Relaxed structures from a DFT study of interstitial H at the inversion domain boundary of the type IDB* on (10-10) in GaN (P63mc)

They can include metastable forms and reference structures, such as a clean host or a free molecule. Learned potentials proposed many of the starting structures, and made any amorphous part.

A guest at one site (Ga144HN144, charge +1), relaxed in r2SCAN:
289
Lattice="9.551 0 0 0 10.3685 0 0 0 33.1744" pbc="T T T"
N 3.224 3.185 0.849
N 0.03 3.175 0.886
N 6.391 3.182 0.876
Ga 0.017 5.144 0.865
Ga 3.202 5.145 0.865
Ga 6.385 5.137 0.868
N 0.007 8.358 0.872
N 3.2 8.356 0.869
N 6.379 8.363 0.875
Ga 3.214 10.296 0.852
Ga 6.38 10.314 0.864
Ga 9.548 10.303 0.857
Ga 1.662 2.455 1.643
N 1.608 0.554 1.782
N 4.786 0.59 1.789
N 7.971 0.584 1.796
Ga 4.802 2.538 1.774
Ga 7.97 2.53 1.788
N 1.611 5.78 1.8
N 4.791 5.773 1.795
N 7.977 5.766 1.799
Ga 1.603 7.741 1.78
Ga 4.79 7.727 1.788
Ga 7.967 7.723 1.79
H 0.659 3.527 3.023
N 1.476 3.235 3.579
N 4.754 3.195 3.618
N 7.966 3.182 3.641
Ga 7.963 5.15 3.642
Ga 4.791 5.156 3.63
N 1.594 8.366 3.634
N 4.78 8.379 3.63
N 7.957 8.367 3.632
Ga 1.582 10.317 3.631
Ga 4.778 10.328 3.625
Ga 7.945 10.314 3.631
Ga 1.631 5.286 3.665
N 3.165 0.612 4.54
Ga 6.357 2.548 4.549
N 6.36 0.601 4.55
N 9.543 0.567 4.565
Ga 3.233 2.528 4.57
N 0.006 5.789 4.563
N 3.218 5.801 4.572
N 6.375 5.779 4.555
Ga 6.368 7.733 4.553
Ga 9.543 7.746 4.559
Ga 3.198 7.758 4.558
Ga 9.464 2.477 4.658
N 3.155 3.208 6.362
N 6.353 3.204 6.381
N 9.534 3.206 6.421
Ga 3.184 5.159 6.422
Ga 6.364 5.151 6.412
Ga 9.546 5.156 6.42
N 3.18 8.395 6.391
N 6.363 8.387 6.387
N 9.546 8.379 6.397
Ga 3.172 10.335 6.415
Ga 6.359 10.332 6.408
Ga 9.541 10.313 6.433
N 1.583 0.595 7.287
N 4.765 0.6 7.276
N 7.948 0.595 7.287
Ga 1.58 2.572 7.299
Ga 4.764 2.577 7.282
Ga 7.931 2.576 7.309
N 1.59 5.775 7.288
N 4.774 5.776 7.289
N 7.953 5.775 7.288
Ga 1.59 7.758 7.29
Ga 4.773 7.762 7.288
Ga 7.95 7.756 7.29
Ga 1.587 0.658 9.247
Ga 4.768 0.662 9.238
Ga 7.952 0.656 9.247
N 1.587 2.641 9.227
N 4.765 2.645 9.215
N 7.948 2.639 9.234
Ga 1.588 5.846 9.247
Ga 4.772 5.847 9.246
Ga 7.954 5.844 9.246
N 1.588 7.826 9.224
N 4.771 7.827 9.223
N 7.953 7.825 9.225
N 3.18 0.029 10.118
N 6.358 0.029 10.117
N 9.545 0.027 10.119
Ga 3.178 3.271 10.118
Ga 6.356 3.27 10.118
Ga 9.544 3.269 10.118
N 3.18 5.214 10.12
N 6.362 5.213 10.121
N 9.547 5.212 10.119
Ga 3.18 8.453 10.116
Ga 6.362 8.453 10.116
Ga 9.546 8.451 10.115
Ga 3.181 0.679 11.97
Ga 6.362 0.679 11.969
Ga 9.547 0.679 11.97
N 3.181 2.628 11.952
N 6.361 2.628 11.952
N 9.547 2.628 11.952
Ga 3.181 5.864 11.971
Ga 6.364 5.864 11.971
Ga 9.548 5.863 11.971
N 3.181 7.813 11.952
N 6.364 7.813 11.952
N 9.548 7.813 11.952
N 1.589 0.034 12.87
N 4.772 0.034 12.872
N 7.955 0.034 12.87
Ga 1.588 3.265 12.877
Ga 4.771 3.265 12.879
Ga 7.955 3.264 12.876
N 1.589 5.218 12.871
N 4.772 5.219 12.872
N 7.956 5.218 12.871
Ga 1.589 8.449 12.876
Ga 4.773 8.449 12.877
Ga 7.956 8.449 12.876
Ga 1.59 0.673 14.717
Ga 4.774 0.673 14.717
Ga 7.957 0.673 14.716
N 1.591 2.625 14.709
N 4.774 2.625 14.71
N 7.958 2.625 14.708
Ga 1.591 5.857 14.717
Ga 4.774 5.857 14.718
Ga 7.958 5.857 14.717
N 1.591 7.81 14.709
N 4.775 7.81 14.709
N 7.958 7.809 14.709
N 3.182 0.032 15.627
N 6.366 0.032 15.627
N 9.55 0.032 15.626
Ga 3.182 3.264 15.632
Ga 6.366 3.264 15.632
Ga 9.55 3.263 15.631
N 3.182 5.216 15.627
N 6.366 5.216 15.627
N 9.55 5.216 15.627
Ga -0.001 8.448 15.631
Ga 3.183 8.448 15.632
Ga 6.367 8.448 15.632
Ga 0.001 0.67 17.469
Ga 3.185 0.67 17.469
Ga 6.368 0.67 17.469
N 0.001 2.623 17.465
N 3.185 2.623 17.465
N 6.369 2.623 17.465
Ga 0.001 5.855 17.469
Ga 3.185 5.855 17.469
Ga 6.368 5.855 17.469
N 0.001 7.808 17.465
N 3.185 7.808 17.465
N 6.369 7.808 17.465
N 1.593 0.031 18.383
N 4.777 0.031 18.383
N 7.96 0.031 18.383
Ga 1.593 3.263 18.384
Ga 4.777 3.263 18.384
Ga 7.961 3.263 18.384
N 1.593 5.216 18.383
N 4.777 5.216 18.383
N 7.96 5.216 18.383
Ga 1.593 8.447 18.384
Ga 4.777 8.447 18.384
Ga 7.961 8.447 18.384
Ga 1.595 0.669 20.223
Ga 4.779 0.669 20.224
Ga 7.963 0.669 20.224
N 1.596 2.623 20.221
N 4.779 2.623 20.221
N 7.963 2.623 20.221
Ga 1.595 5.853 20.224
Ga 4.779 5.853 20.224
Ga 7.963 5.853 20.224
N 1.596 7.807 20.221
N 4.779 7.807 20.221
N 7.963 7.807 20.221
N 0.004 0.032 21.14
N 3.187 0.032 21.14
N 6.371 0.032 21.14
Ga 0.004 3.267 21.13
Ga 3.188 3.267 21.13
Ga 6.371 3.267 21.13
N 0.004 5.216 21.14
N 3.187 5.216 21.14
N 6.371 5.216 21.14
Ga 0.004 8.451 21.13
Ga 3.188 8.451 21.13
Ga 6.371 8.451 21.13
Ga 0.006 0.671 22.984
Ga 3.189 0.671 22.984
Ga 6.373 0.671 22.984
N 0.006 2.615 22.973
N 3.19 2.615 22.973
N 6.374 2.615 22.973
Ga 0.006 5.855 22.984
Ga 3.189 5.855 22.984
Ga 6.373 5.855 22.984
N 0.006 7.799 22.973
N 3.19 7.799 22.973
N 6.373 7.8 22.973
N 1.598 0.043 23.868
N 4.781 0.043 23.868
N 7.965 0.043 23.867
Ga 1.598 3.246 23.855
Ga 4.782 3.246 23.854
Ga 7.966 3.246 23.854
N 1.598 5.227 23.868
N 4.781 5.227 23.868
N 7.965 5.227 23.867
Ga 1.598 8.43 23.855
Ga 4.782 8.43 23.855
Ga 7.966 8.43 23.854
N 1.601 3.18 25.806
N 4.785 3.18 25.806
N 7.969 3.18 25.804
Ga 1.601 5.161 25.808
Ga 4.785 5.161 25.808
Ga 7.968 5.161 25.808
N 1.601 8.364 25.806
N 4.785 8.364 25.806
N 7.969 8.364 25.805
Ga 1.601 10.345 25.808
Ga 4.784 10.345 25.808
Ga 7.968 10.345 25.808
N 0.009 0.606 26.701
N 3.193 0.606 26.701
N 6.377 0.606 26.7
Ga 0.01 2.55 26.678
Ga 3.193 2.55 26.678
Ga 6.378 2.55 26.676
N 0.009 5.79 26.702
N 3.193 5.79 26.702
N 6.377 5.79 26.701
Ga 0.009 7.734 26.679
Ga 3.193 7.734 26.679
Ga 6.377 7.734 26.678
N 0.012 3.186 28.534
N 3.196 3.186 28.535
N 6.382 3.187 28.531
Ga 0.011 5.136 28.533
Ga 3.195 5.136 28.533
Ga 6.379 5.137 28.533
N 0.011 8.37 28.535
N 3.195 8.37 28.535
N 6.379 8.37 28.534
Ga 0.011 10.319 28.533
Ga 3.195 10.319 28.533
Ga 6.379 10.319 28.531
Ga 1.603 2.547 29.436
Ga 4.792 2.547 29.433
Ga 7.971 2.548 29.438
Ga 1.603 7.732 29.44
Ga 4.787 7.732 29.439
Ga 7.97 7.732 29.441
N 1.603 0.593 29.453
N 4.787 0.594 29.451
N 7.97 0.594 29.453
N 1.603 5.778 29.454
N 4.788 5.778 29.453
N 7.971 5.778 29.455
N 1.606 3.181 31.291
N 4.8 3.185 31.283
N 7.973 3.185 31.291
Ga 1.606 5.135 31.28
Ga 4.792 5.138 31.281
Ga 7.971 5.138 31.283
N 1.603 8.366 31.292
N 4.789 8.366 31.291
N 7.971 8.367 31.292
Ga 1.603 10.318 31.28
Ga 4.791 10.317 31.278
Ga 7.97 10.319 31.28
N 0.012 0.591 32.211
N 3.197 0.589 32.207
N 6.38 0.59 32.211
Ga 0.009 2.543 32.188
Ga 3.212 2.541 32.168
Ga 6.384 2.542 32.198
N 0.015 5.771 32.212
N 3.197 5.771 32.21
N 6.382 5.774 32.213
Ga 0.011 7.726 32.197
Ga 3.197 7.724 32.193
Ga 6.38 7.728 32.201

A guest at one site (Ga144HN144, charge +1), relaxed in r2SCAN:
289
Lattice="9.551 0 0 0 10.3685 0 0 0 33.1744" pbc="T T T"
Ga 3.192 10.343 0.834
Ga 6.352 10.343 0.834
Ga 9.548 10.347 0.839
N 3.186 3.209 0.858
N 6.358 3.209 0.858
N 9.548 3.208 0.862
Ga 3.183 5.161 0.855
Ga 6.361 5.161 0.855
Ga 9.548 5.162 0.856
N 3.182 8.391 0.865
N 6.362 8.391 0.865
N 9.548 8.395 0.865
N 1.602 0.619 1.748
N 7.942 0.619 1.748
N 4.772 0.612 1.786
Ga 1.595 2.574 1.758
Ga 4.772 2.566 1.772
Ga 7.949 2.574 1.758
N 1.589 5.803 1.783
N 4.772 5.796 1.79
N 7.955 5.803 1.783
Ga 4.772 7.748 1.774
Ga 1.588 7.75 1.766
Ga 7.956 7.75 1.766
N 1.607 3.227 3.605
N 4.772 3.194 3.626
N 7.937 3.227 3.605
Ga 4.772 5.15 3.619
Ga 1.598 5.177 3.615
Ga 7.946 5.177 3.615
N 1.59 8.387 3.629
N 4.772 8.386 3.626
N 7.954 8.387 3.629
Ga 1.646 10.329 3.551
Ga 4.772 10.339 3.618
Ga 7.898 10.329 3.551
N 9.548 0.701 4.288
Ga 3.179 2.556 4.529
Ga 6.365 2.556 4.529
Ga 9.548 2.653 4.477
Ga 3.187 7.731 4.531
Ga 6.358 7.731 4.531
Ga 9.548 7.755 4.53
N 3.174 0.6 4.552
N 6.37 0.6 4.552
N 3.185 5.785 4.555
N 6.36 5.785 4.555
N 9.548 5.801 4.556
H 9.547 0.449 5.263
N 3.177 3.176 6.382
N 6.368 3.176 6.382
N 9.548 3.173 6.359
Ga 3.189 5.123 6.394
Ga 6.355 5.123 6.394
Ga 9.548 5.133 6.394
N 9.548 8.325 6.434
N 3.179 8.368 6.38
N 6.365 8.368 6.38
Ga 3.186 10.307 6.391
Ga 6.359 10.307 6.391
Ga 9.548 10.1 7.017
N 1.614 0.575 7.334
N 4.772 0.571 7.281
N 7.93 0.575 7.334
Ga 1.583 2.575 7.278
Ga 4.772 2.554 7.272
Ga 7.962 2.575 7.278
N 1.594 5.723 7.294
N 7.951 5.723 7.294
N 4.772 5.759 7.283
Ga 1.631 7.676 7.28
Ga 4.772 7.741 7.273
Ga 7.913 7.676 7.28
Ga 4.772 0.649 9.237
N 4.772 2.629 9.215
N 1.589 2.654 9.222
N 7.955 2.654 9.222
Ga 4.772 5.838 9.235
N 1.591 7.81 9.217
N 4.772 7.82 9.215
N 7.953 7.81 9.217
Ga 1.626 0.699 9.314
Ga 7.919 0.699 9.314
Ga 1.59 5.822 9.251
Ga 7.954 5.822 9.251
N 3.196 0.019 10.141
N 6.348 0.019 10.141
N 9.548 0.023 10.104
Ga 3.192 3.27 10.116
Ga 6.352 3.27 10.116
Ga 9.548 3.272 10.124
N 3.186 5.209 10.124
N 6.358 5.209 10.124
N 9.548 5.208 10.129
Ga 3.182 8.44 10.113
Ga 6.362 8.44 10.113
Ga 9.548 8.432 10.115
Ga 3.19 0.676 11.989
Ga 6.355 0.676 11.989
Ga 9.548 0.672 11.981
N 3.182 2.625 11.951
N 6.363 2.625 11.951
N 9.548 2.62 11.952
Ga 3.182 5.86 11.975
Ga 6.362 5.86 11.975
Ga 9.548 5.861 11.978
N 3.181 7.809 11.952
N 6.363 7.809 11.952
N 9.548 7.811 11.951
N 1.589 0.031 12.872
N 4.772 0.028 12.888
N 7.955 0.031 12.872
Ga 1.59 3.262 12.879
Ga 4.772 3.264 12.882
Ga 7.954 3.262 12.879
N 1.589 5.215 12.872
N 4.772 5.216 12.875
N 7.955 5.215 12.872
Ga 1.591 8.445 12.879
Ga 4.772 8.443 12.881
Ga 7.954 8.445 12.879
Ga 1.588 0.672 14.723
Ga 4.772 0.672 14.731
Ga 7.956 0.672 14.723
N 1.589 2.624 14.708
N 4.772 2.624 14.711
N 7.956 2.624 14.708
Ga 1.589 5.856 14.721
Ga 4.772 5.856 14.722
Ga 7.955 5.856 14.721
N 1.589 7.808 14.708
N 4.772 7.807 14.711
N 7.956 7.808 14.708
N 3.179 0.031 15.63
N 6.366 0.031 15.63
N 9.548 0.032 15.627
Ga 3.18 3.264 15.635
Ga 6.364 3.264 15.635
Ga 9.548 3.264 15.634
N 3.18 5.216 15.628
N 6.364 5.216 15.628
N 9.548 5.216 15.627
Ga 3.18 8.447 15.635
Ga 6.364 8.447 15.635
Ga 9.548 8.447 15.634
Ga 3.179 0.672 17.474
Ga 6.365 0.672 17.474
Ga 9.548 0.672 17.472
N 3.18 2.625 17.465
N 6.364 2.625 17.465
N 9.548 2.625 17.464
Ga 3.18 5.857 17.472
Ga 6.364 5.857 17.472
Ga 9.548 5.857 17.471
N 3.18 7.809 17.465
N 6.364 7.809 17.465
N 9.548 7.809 17.464
N 1.588 0.034 18.382
N 4.772 0.034 18.382
N 7.957 0.034 18.382
Ga 1.588 3.266 18.385
Ga 4.772 3.266 18.386
Ga 7.956 3.266 18.385
N 1.588 5.218 18.382
N 4.772 5.218 18.382
N 7.956 5.218 18.382
Ga 1.588 8.45 18.385
Ga 4.772 8.45 18.385
Ga 7.956 8.45 18.385
Ga 1.588 0.674 20.225
Ga 4.772 0.674 20.225
Ga 7.956 0.674 20.225
N 1.588 2.628 20.219
N 4.772 2.628 20.219
N 7.956 2.628 20.219
Ga 1.588 5.858 20.224
Ga 4.772 5.858 20.224
Ga 7.956 5.858 20.224
N 1.588 7.812 20.219
N 4.772 7.812 20.219
N 7.956 7.812 20.219
N 3.18 0.038 21.136
N 6.364 0.038 21.136
N 9.548 0.038 21.136
Ga 3.18 3.273 21.131
Ga 6.364 3.273 21.131
Ga 9.548 3.273 21.131
N 3.18 5.222 21.136
N 6.364 5.222 21.136
N 9.548 5.222 21.136
Ga 3.18 8.457 21.131
Ga 6.364 8.457 21.131
Ga 9.548 8.457 21.131
Ga 3.18 0.679 22.982
Ga 6.364 0.679 22.982
Ga 9.548 0.679 22.982
N 3.18 2.623 22.969
N 6.364 2.623 22.969
N 9.548 2.623 22.969
Ga 3.18 5.863 22.983
Ga 6.364 5.863 22.983
Ga 9.548 5.863 22.983
N 3.18 7.807 22.969
N 6.364 7.807 22.969
N 9.548 7.807 22.969
N 1.588 0.051 23.861
N 4.772 0.051 23.86
N 7.956 0.051 23.861
Ga 1.588 3.255 23.854
Ga 4.772 3.255 23.853
Ga 7.956 3.255 23.854
N 1.588 5.236 23.862
N 4.772 5.236 23.862
N 7.956 5.236 23.862
Ga 1.588 8.439 23.854
Ga 4.772 8.439 23.853
Ga 7.956 8.439 23.854
N 1.588 3.193 25.8
N 4.772 3.193 25.8
N 7.956 3.193 25.8
Ga 1.588 5.174 25.805
Ga 4.772 5.174 25.805
Ga 7.956 5.174 25.805
N 1.588 8.377 25.801
N 4.772 8.377 25.801
N 7.956 8.377 25.801
Ga 1.588 10.358 25.803
Ga 4.772 10.358 25.803
Ga 7.956 10.358 25.803
N 3.18 0.621 26.69
N 6.364 0.621 26.69
N 9.548 0.621 26.691
Ga 3.18 2.565 26.675
Ga 6.364 2.565 26.675
Ga 9.548 2.565 26.676
N 3.18 5.805 26.693
N 6.364 5.805 26.693
N 9.548 5.805 26.694
Ga 3.18 7.749 26.676
Ga 6.364 7.749 26.676
Ga 9.548 7.749 26.676
N 3.18 3.206 28.525
N 6.365 3.206 28.525
N 9.548 3.206 28.527
Ga 3.18 5.155 28.529
Ga 6.364 5.155 28.529
Ga 9.548 5.155 28.529
N 3.18 8.389 28.527
N 6.364 8.389 28.527
N 9.548 8.389 28.528
Ga 3.18 10.339 28.524
Ga 6.365 10.339 28.524
Ga 9.548 10.339 28.526
N 1.589 0.615 29.44
N 4.772 0.615 29.435
N 7.956 0.615 29.44
Ga 1.589 2.569 29.434
Ga 4.772 2.569 29.431
Ga 7.956 2.569 29.434
N 1.589 5.799 29.445
N 4.772 5.799 29.444
N 7.956 5.799 29.445
Ga 1.589 7.753 29.436
Ga 4.772 7.752 29.434
Ga 7.956 7.753 29.436
N 1.589 3.208 31.281
N 4.772 3.209 31.277
N 7.955 3.208 31.281
Ga 1.589 5.16 31.276
Ga 4.772 5.16 31.274
Ga 7.956 5.16 31.276
N 1.589 8.392 31.283
N 4.772 8.391 31.282
N 7.955 8.392 31.283
Ga 1.589 10.344 31.269
Ga 4.772 10.343 31.261
Ga 7.955 10.344 31.269
N 3.185 0.617 32.187
N 6.359 0.617 32.187
N 9.548 0.617 32.191
Ga 3.183 2.57 32.185
Ga 6.361 2.57 32.185
Ga 9.548 2.57 32.186
N 3.181 5.8 32.201
N 6.363 5.8 32.201
N 9.548 5.8 32.202
Ga 3.181 7.751 32.19
Ga 6.363 7.751 32.19
Ga 9.548 7.753 32.19

A guest at one site (Ga144HN144, charge +1), relaxed in r2SCAN:
289
Lattice="9.551 0 0 0 10.3685 0 0 0 33.1744" pbc="T T T"
N 0 3.178 0.882
N 3.184 3.184 0.876
N 6.366 3.184 0.876
Ga 0 5.134 0.865
Ga 3.187 5.139 0.862
Ga 6.364 5.139 0.862
N 0 8.365 0.876
N 3.184 8.372 0.872
N 6.367 8.372 0.872
Ga 0 10.312 0.863
Ga 3.189 10.324 0.853
Ga 6.362 10.324 0.853
N 1.595 0.588 1.808
N 4.775 0.592 1.793
N 7.956 0.588 1.808
Ga 4.775 2.546 1.785
Ga 1.599 2.554 1.787
Ga 7.952 2.554 1.787
N 1.593 5.773 1.789
N 4.775 5.777 1.793
N 7.958 5.773 1.789
Ga 1.595 7.719 1.77
Ga 4.775 7.729 1.782
Ga 7.956 7.719 1.77
H 0 0.965 3.408
N 1.595 3.199 3.638
N 4.775 3.184 3.631
N 7.956 3.199 3.638
Ga 4.775 5.137 3.625
Ga 1.602 5.159 3.626
Ga 7.949 5.159 3.626
N 1.604 8.343 3.631
N 7.947 8.343 3.631
N 4.775 8.372 3.629
Ga 1.722 10.254 3.612
Ga 4.775 10.324 3.625
Ga 7.829 10.254 3.612
N 0 0.658 4.394
Ga 3.187 2.558 4.549
Ga 6.364 2.558 4.549
Ga 0 7.724 4.533
N 3.205 0.602 4.566
N 6.346 0.602 4.566
Ga 0 2.693 4.591
N 0 5.779 4.552
N 3.19 5.774 4.554
N 6.361 5.774 4.554
Ga 3.2 7.711 4.552
Ga 6.351 7.711 4.552
N 0 3.226 6.42
N 3.185 3.205 6.386
N 6.365 3.205 6.386
Ga 0 5.177 6.416
Ga 3.188 5.15 6.406
Ga 6.363 5.15 6.406
N 0 8.403 6.366
N 3.187 8.39 6.382
N 6.364 8.39 6.382
Ga 3.198 10.329 6.411
Ga 6.353 10.329 6.411
Ga 0 10.307 6.501
N 1.591 0.611 7.257
N 4.775 0.599 7.29
N 7.96 0.611 7.257
Ga 1.602 2.597 7.29
Ga 4.775 2.582 7.286
Ga 7.949 2.597 7.29
N 1.596 5.787 7.282
N 4.775 5.78 7.285
N 7.955 5.787 7.282
Ga 1.602 7.76 7.278
Ga 4.775 7.758 7.285
Ga 7.949 7.76 7.278
Ga 1.593 0.672 9.243
Ga 4.775 0.669 9.243
Ga 7.957 0.672 9.243
N 1.594 2.645 9.22
N 4.775 2.648 9.222
N 7.957 2.645 9.22
Ga 4.775 5.849 9.239
Ga 1.592 5.854 9.239
Ga 7.958 5.854 9.239
N 1.59 7.836 9.213
N 4.775 7.831 9.22
N 7.961 7.836 9.213
N 0 0.036 10.105
N 3.181 0.035 10.11
N 6.369 0.035 10.11
Ga 0 3.276 10.112
Ga 3.186 3.277 10.115
Ga 6.365 3.277 10.115
N 0 5.219 10.112
N 3.182 5.22 10.115
N 6.369 5.22 10.115
Ga 0 8.458 10.11
Ga 3.184 8.458 10.109
Ga 6.367 8.458 10.109
N 0 2.635 11.946
N 3.183 2.634 11.948
N 6.367 2.634 11.948
N 0 7.819 11.945
N 3.183 7.819 11.946
N 6.368 7.819 11.946
Ga 0 0.685 11.965
Ga 3.183 0.685 11.966
Ga 6.368 0.685 11.966
Ga 0 5.869 11.966
Ga 3.183 5.87 11.967
Ga 6.367 5.87 11.967
N 1.591 0.04 12.864
N 4.775 0.04 12.863
N 7.96 0.04 12.864
Ga 1.592 3.271 12.874
Ga 4.775 3.271 12.874
Ga 7.959 3.271 12.874
N 1.591 5.225 12.867
N 4.775 5.225 12.866
N 7.96 5.225 12.867
Ga 1.592 8.454 12.872
Ga 4.775 8.454 12.872
Ga 7.959 8.454 12.872
Ga 1.591 0.678 14.713
Ga 4.775 0.678 14.713
Ga 7.959 0.678 14.713
N 1.591 2.631 14.704
N 4.775 2.631 14.705
N 7.959 2.631 14.704
Ga 1.592 5.862 14.714
Ga 4.775 5.862 14.714
Ga 7.959 5.862 14.714
N 1.591 7.815 14.704
N 4.775 7.815 14.703
N 7.959 7.815 14.704
N 0 0.038 15.623
N 3.183 0.038 15.622
N 6.367 0.038 15.622
Ga 0 3.269 15.629
Ga 3.183 3.269 15.629
Ga 6.367 3.269 15.629
N 0 5.222 15.624
N 3.183 5.222 15.623
N 6.367 5.222 15.623
Ga 0 8.453 15.629
Ga 3.184 8.453 15.628
Ga 6.367 8.453 15.628
Ga 0 0.675 17.467
Ga 3.184 0.675 17.466
Ga 6.367 0.675 17.466
N 0 2.628 17.462
N 3.183 2.628 17.461
N 6.367 2.628 17.461
Ga 0 5.86 17.467
Ga 3.184 5.86 17.467
Ga 6.367 5.86 17.467
N 0 7.813 17.461
N 3.184 7.813 17.461
N 6.367 7.813 17.461
N 1.592 0.036 18.38
N 4.775 0.036 18.379
N 7.959 0.036 18.38
Ga 1.592 3.268 18.382
Ga 4.775 3.268 18.382
Ga 7.959 3.268 18.382
N 1.592 5.221 18.38
N 4.775 5.221 18.38
N 7.959 5.221 18.38
Ga 1.592 8.452 18.382
Ga 4.775 8.452 18.382
Ga 7.959 8.452 18.382
Ga 1.592 0.673 20.222
Ga 4.775 0.673 20.222
Ga 7.959 0.673 20.222
N 1.592 2.627 20.218
N 4.775 2.627 20.218
N 7.959 2.627 20.218
Ga 1.592 5.858 20.223
Ga 4.775 5.858 20.223
Ga 7.959 5.858 20.223
N 1.592 7.812 20.218
N 4.775 7.812 20.218
N 7.959 7.812 20.218
N 0 0.036 21.137
N 3.184 0.036 21.137
N 6.367 0.037 21.137
Ga 0 3.271 21.13
Ga 3.184 3.271 21.13
Ga 6.367 3.271 21.13
N 0 5.221 21.138
N 3.184 5.221 21.138
N 6.367 5.221 21.138
Ga 0 8.455 21.129
Ga 3.184 8.455 21.13
Ga 6.367 8.455 21.13
Ga 0 0.675 22.984
Ga 3.184 0.675 22.984
Ga 6.367 0.675 22.984
N 0 2.619 22.971
N 3.184 2.619 22.971
N 6.367 2.619 22.971
Ga 0 5.859 22.984
Ga 3.184 5.859 22.984
Ga 6.367 5.859 22.984
N 0 7.803 22.971
N 3.184 7.803 22.971
N 6.367 7.803 22.971
N 1.592 0.047 23.866
N 4.775 0.047 23.867
N 7.959 0.047 23.866
Ga 1.592 3.25 23.855
Ga 4.775 3.25 23.856
Ga 7.959 3.25 23.855
N 1.592 5.231 23.867
N 4.775 5.231 23.867
N 7.959 5.231 23.867
Ga 1.592 8.434 23.855
Ga 4.775 8.434 23.855
Ga 7.959 8.434 23.855
N 1.592 3.184 25.805
N 4.775 3.184 25.806
N 7.959 3.184 25.805
Ga 1.592 5.165 25.809
Ga 4.775 5.165 25.809
Ga 7.959 5.165 25.809
N 1.592 8.368 25.805
N 4.775 8.368 25.805
N 7.959 8.368 25.805
Ga 1.592 10.349 25.809
Ga 4.775 10.349 25.809
Ga 7.959 10.349 25.809
N 0 0.61 26.701
N 3.183 0.61 26.701
N 6.368 0.61 26.701
Ga 0 2.555 26.68
Ga 3.183 2.555 26.68
Ga 6.367 2.555 26.68
N 0 5.794 26.701
N 3.183 5.794 26.701
N 6.367 5.794 26.701
Ga 0 7.739 26.679
Ga 3.183 7.739 26.679
Ga 6.367 7.739 26.679
N 0 3.191 28.535
N 3.183 3.191 28.535
N 6.368 3.191 28.535
Ga 0 5.14 28.534
Ga 3.183 5.141 28.534
Ga 6.368 5.141 28.534
N 0 8.375 28.534
N 3.183 8.375 28.534
N 6.368 8.375 28.534
Ga 0 10.325 28.534
Ga 3.183 10.325 28.534
Ga 6.368 10.325 28.534
Ga 1.591 2.553 29.443
Ga 4.775 2.554 29.442
Ga 7.96 2.553 29.443
Ga 1.592 7.737 29.441
Ga 4.775 7.737 29.44
Ga 7.959 7.737 29.441
N 1.591 0.599 29.455
N 4.775 0.6 29.452
N 7.96 0.599 29.455
N 1.592 5.783 29.454
N 4.775 5.783 29.453
N 7.959 5.783 29.454
N 1.59 3.188 31.294
N 4.775 3.189 31.293
N 7.96 3.188 31.294
Ga 1.592 5.141 31.283
Ga 4.775 5.142 31.282
Ga 7.959 5.141 31.283
N 1.591 8.372 31.292
N 4.775 8.374 31.29
N 7.96 8.372 31.292
Ga 1.591 10.324 31.282
Ga 4.775 10.326 31.279
Ga 7.96 10.324 31.282
N 0 0.594 32.217
N 3.183 0.597 32.207
N 6.368 0.597 32.207
Ga 0 2.548 32.202
Ga 3.183 2.551 32.198
Ga 6.367 2.551 32.198
N 0 5.777 32.212
N 3.184 5.779 32.21
N 6.367 5.779 32.21
Ga 0 7.729 32.196
Ga 3.184 7.732 32.196
Ga 6.366 7.732 32.196
